Relaxed structures from a DFT study of BH3 adsorbed on Rh(111) precovered with 4.0 Cl per nm²

They can include metastable forms and reference structures, such as a clean host or a free molecule. Learned potentials proposed many of the starting structures, and made any amorphous part.

A slab (BCl4H3Rh64), relaxed in rev-vdW-DF2 with the first 32 atoms held:
72
Lattice="10.7803 0 0 -5.3901 9.336 0 0 0 22.5" pbc="T T F"
Rh 0 1.556 6
Rh 2.695 1.556 6
Rh 5.39 1.556 6
Rh 8.085 1.556 6
Rh -1.347 3.89 6
Rh 1.347 3.89 6
Rh 4.043 3.89 6
Rh 6.738 3.89 6
Rh -2.695 6.224 6
Rh 0 6.224 6
Rh 2.695 6.224 6
Rh 5.39 6.224 6
Rh -4.043 8.558 6
Rh -1.348 8.558 6
Rh 1.348 8.558 6
Rh 4.043 8.558 6
Rh 1.347 0.778 8.2
Rh 4.043 0.778 8.2
Rh 6.738 0.778 8.2
Rh 9.433 0.778 8.2
Rh 0 3.112 8.2
Rh 2.695 3.112 8.2
Rh 5.39 3.112 8.2
Rh 8.085 3.112 8.2
Rh -1.347 5.446 8.2
Rh 1.347 5.446 8.2
Rh 4.043 5.446 8.2
Rh 6.738 5.446 8.2
Rh -2.695 7.78 8.2
Rh 0 7.78 8.2
Rh 2.695 7.78 8.2
Rh 5.39 7.78 8.2
Rh 2.692 4.671 10.348
Rh 8.082 4.67 10.345
Rh 5.389 0.005 10.363
Rh 10.769 0.005 10.354
Rh 1.351 2.339 10.385
Rh 4.043 2.346 10.361
Rh 6.724 2.334 10.399
Rh 9.424 2.347 10.365
Rh -0.003 4.676 10.409
Rh 5.394 4.676 10.405
Rh -1.349 7.007 10.395
Rh 1.349 7.001 10.361
Rh 4.037 6.998 10.363
Rh 6.733 6.994 10.361
Rh -2.706 9.327 10.376
Rh 2.691 9.326 10.401
Rh 8.084 1.538 12.518
Rh -0.018 1.575 12.517
Rh 2.652 1.558 12.528
Rh 0.009 6.236 12.549
Rh 2.699 6.207 12.534
Rh 5.386 6.217 12.53
Rh -4.049 8.572 12.538
Rh -1.38 8.556 12.529
Rh 5.409 1.572 12.555
Rh -1.319 3.861 12.608
Rh 1.344 3.873 12.564
Rh 4.044 3.898 12.552
Rh 6.717 3.864 12.606
Rh -2.689 6.245 12.588
Rh 1.373 8.55 12.569
Rh 4.015 8.592 12.553
B -2.688 4.664 13.999
Cl 3.981 0.89 14.408
H -1.605 4.035 14.396
H 6.999 4.043 14.39
H -2.684 5.911 14.39
Cl 5.366 7.814 14.403
Cl 2.735 4.571 14.46
Cl 0.596 7.424 14.546

A slab (BCl4H3Rh64), relaxed in rev-vdW-DF2 with the first 32 atoms held:
72
Lattice="10.7803 0 0 -5.3901 9.336 0 0 0 22.5" pbc="T T F"
Rh 0 1.556 6
Rh 2.695 1.556 6
Rh 5.39 1.556 6
Rh 8.085 1.556 6
Rh -1.347 3.89 6
Rh 1.347 3.89 6
Rh 4.043 3.89 6
Rh 6.738 3.89 6
Rh -2.695 6.224 6
Rh 0 6.224 6
Rh 2.695 6.224 6
Rh 5.39 6.224 6
Rh -4.043 8.558 6
Rh -1.348 8.558 6
Rh 1.348 8.558 6
Rh 4.043 8.558 6
Rh 1.347 0.778 8.2
Rh 4.043 0.778 8.2
Rh 6.738 0.778 8.2
Rh 9.433 0.778 8.2
Rh 0 3.112 8.2
Rh 2.695 3.112 8.2
Rh 5.39 3.112 8.2
Rh 8.085 3.112 8.2
Rh -1.347 5.446 8.2
Rh 1.347 5.446 8.2
Rh 4.043 5.446 8.2
Rh 6.738 5.446 8.2
Rh -2.695 7.78 8.2
Rh 0 7.78 8.2
Rh 2.695 7.78 8.2
Rh 5.39 7.78 8.2
Rh 4.039 7.004 10.344
Rh 2.69 0.012 10.375
Rh 8.09 0.008 10.4
Rh 1.344 2.337 10.351
Rh 4.051 2.331 10.375
Rh 6.731 2.337 10.365
Rh 9.426 2.331 10.352
Rh -2.698 4.687 10.376
Rh 0.008 4.654 10.398
Rh 2.702 4.676 10.373
Rh 5.388 4.66 10.415
Rh -1.348 7.001 10.354
Rh 1.356 7.018 10.386
Rh 6.725 7 10.364
Rh -5.383 9.322 10.393
Rh -0.009 9.329 10.373
Rh -0.003 1.548 12.513
Rh 2.675 1.55 12.534
Rh 8.116 1.556 12.532
Rh -1.317 3.913 12.55
Rh 4.068 3.882 12.549
Rh -2.694 6.217 12.543
Rh 0.008 6.208 12.514
Rh -4.064 8.585 12.544
Rh -1.346 8.55 12.523
Rh 5.381 1.539 12.56
Rh 1.315 3.908 12.559
Rh 6.723 3.906 12.555
Rh 2.657 6.233 12.589
Rh 5.399 6.201 12.6
Rh 1.312 8.555 12.57
Rh 4.044 8.594 12.603
B 4.028 7.008 14.003
Cl 2.667 3.09 14.407
Cl 8.126 3.188 14.413
H 2.938 6.4 14.392
H 5.1 6.378 14.399
Cl -2.729 7.763 14.417
H 4.032 8.265 14.39
Cl 6.007 0.351 14.555

A slab (BCl4H3Rh64), relaxed in rev-vdW-DF2 with the first 32 atoms held:
72
Lattice="10.7803 0 0 -5.3901 9.336 0 0 0 22.5" pbc="T T F"
Rh 0 1.556 6
Rh 2.695 1.556 6
Rh 5.39 1.556 6
Rh 8.085 1.556 6
Rh -1.347 3.89 6
Rh 1.347 3.89 6
Rh 4.043 3.89 6
Rh 6.738 3.89 6
Rh -2.695 6.224 6
Rh 0 6.224 6
Rh 2.695 6.224 6
Rh 5.39 6.224 6
Rh -4.043 8.558 6
Rh -1.348 8.558 6
Rh 1.348 8.558 6
Rh 4.043 8.558 6
Rh 1.347 0.778 8.2
Rh 4.043 0.778 8.2
Rh 6.738 0.778 8.2
Rh 9.433 0.778 8.2
Rh 0 3.112 8.2
Rh 2.695 3.112 8.2
Rh 5.39 3.112 8.2
Rh 8.085 3.112 8.2
Rh -1.347 5.446 8.2
Rh 1.347 5.446 8.2
Rh 4.043 5.446 8.2
Rh 6.738 5.446 8.2
Rh -2.695 7.78 8.2
Rh 0 7.78 8.2
Rh 2.695 7.78 8.2
Rh 5.39 7.78 8.2
Rh 4.041 2.332 10.343
Rh 2.698 0.004 10.374
Rh 8.082 0.017 10.375
Rh 1.355 2.347 10.385
Rh 6.728 2.332 10.364
Rh 9.431 2.331 10.354
Rh -2.702 4.682 10.374
Rh -0.012 4.66 10.372
Rh 2.7 4.668 10.364
Rh 5.398 4.654 10.392
Rh -1.336 6.998 10.374
Rh 1.343 7.011 10.364
Rh 4.026 6.995 10.385
Rh 6.729 7.005 10.353
Rh -0.007 9.329 10.414
Rh 5.396 9.32 10.399
Rh 0.014 1.55 12.513
Rh 8.095 1.557 12.532
Rh -1.342 3.893 12.533
Rh 1.319 3.864 12.537
Rh 6.721 3.927 12.542
Rh -2.711 6.219 12.535
Rh -0.013 6.227 12.537
Rh 2.722 6.212 12.534
Rh 5.373 6.221 12.52
Rh -1.323 8.55 12.547
Rh 5.4 1.535 12.596
Rh 2.661 1.56 12.593
Rh 4.057 3.914 12.593
Rh -4.084 8.574 12.56
Rh 1.352 8.582 12.572
Rh 4.049 8.569 12.582
B 4.037 2.336 14.006
H 2.946 1.726 14.394
H 5.112 1.705 14.397
Cl 8.101 3.197 14.419
H 4.045 3.588 14.391
Cl 1.276 5.393 14.407
Cl -2.723 7.761 14.409
Cl 2.715 8.639 14.56

A slab (BCl4H3Rh64), relaxed in rev-vdW-DF2 with the first 32 atoms held:
72
Lattice="10.7803 0 0 -5.3901 9.336 0 0 0 22.5" pbc="T T F"
Rh 0 1.556 6
Rh 2.695 1.556 6
Rh 5.39 1.556 6
Rh 8.085 1.556 6
Rh -1.347 3.89 6
Rh 1.347 3.89 6
Rh 4.043 3.89 6
Rh 6.738 3.89 6
Rh -2.695 6.224 6
Rh 0 6.224 6
Rh 2.695 6.224 6
Rh 5.39 6.224 6
Rh -4.043 8.558 6
Rh -1.348 8.558 6
Rh 1.348 8.558 6
Rh 4.043 8.558 6
Rh 1.347 0.778 8.2
Rh 4.043 0.778 8.2
Rh 6.738 0.778 8.2
Rh 9.433 0.778 8.2
Rh 0 3.112 8.2
Rh 2.695 3.112 8.2
Rh 5.39 3.112 8.2
Rh 8.085 3.112 8.2
Rh -1.347 5.446 8.2
Rh 1.347 5.446 8.2
Rh 4.043 5.446 8.2
Rh 6.738 5.446 8.2
Rh -2.695 7.78 8.2
Rh 0 7.78 8.2
Rh 2.695 7.78 8.2
Rh 5.39 7.78 8.2
Rh 2.69 4.674 10.346
Rh 8.08 4.668 10.344
Rh 5.388 0.002 10.362
Rh 10.773 0.005 10.354
Rh 1.351 2.34 10.385
Rh 4.05 2.342 10.362
Rh 6.728 2.335 10.402
Rh 9.415 2.339 10.389
Rh -0.006 4.664 10.378
Rh 5.392 4.681 10.404
Rh -1.349 7.01 10.389
Rh 1.349 7.015 10.387
Rh 4.038 7 10.364
Rh 6.738 6.995 10.361
Rh -2.714 9.331 10.375
Rh 2.704 9.334 10.369
Rh 0.004 1.578 12.516
Rh 2.651 1.555 12.531
Rh 5.376 1.584 12.531
Rh 5.388 6.213 12.529
Rh -0.002 6.25 12.502
Rh -4.04 8.566 12.536
Rh 4.037 8.568 12.527
Rh 8.102 1.536 12.56
Rh -1.315 3.868 12.605
Rh 1.337 3.889 12.561
Rh 4.036 3.903 12.555
Rh 6.71 3.877 12.603
Rh -2.671 6.241 12.59
Rh 2.665 6.216 12.553
Rh -1.35 8.53 12.551
Rh 1.367 8.544 12.567
B -2.686 4.66 14.001
Cl 3.943 0.771 14.402
H -1.604 4.03 14.395
H 7.006 4.041 14.393
Cl 2.706 4.675 14.449
H -2.68 5.907 14.391
Cl 5.418 7.778 14.41
Cl 7.45 0.382 14.553
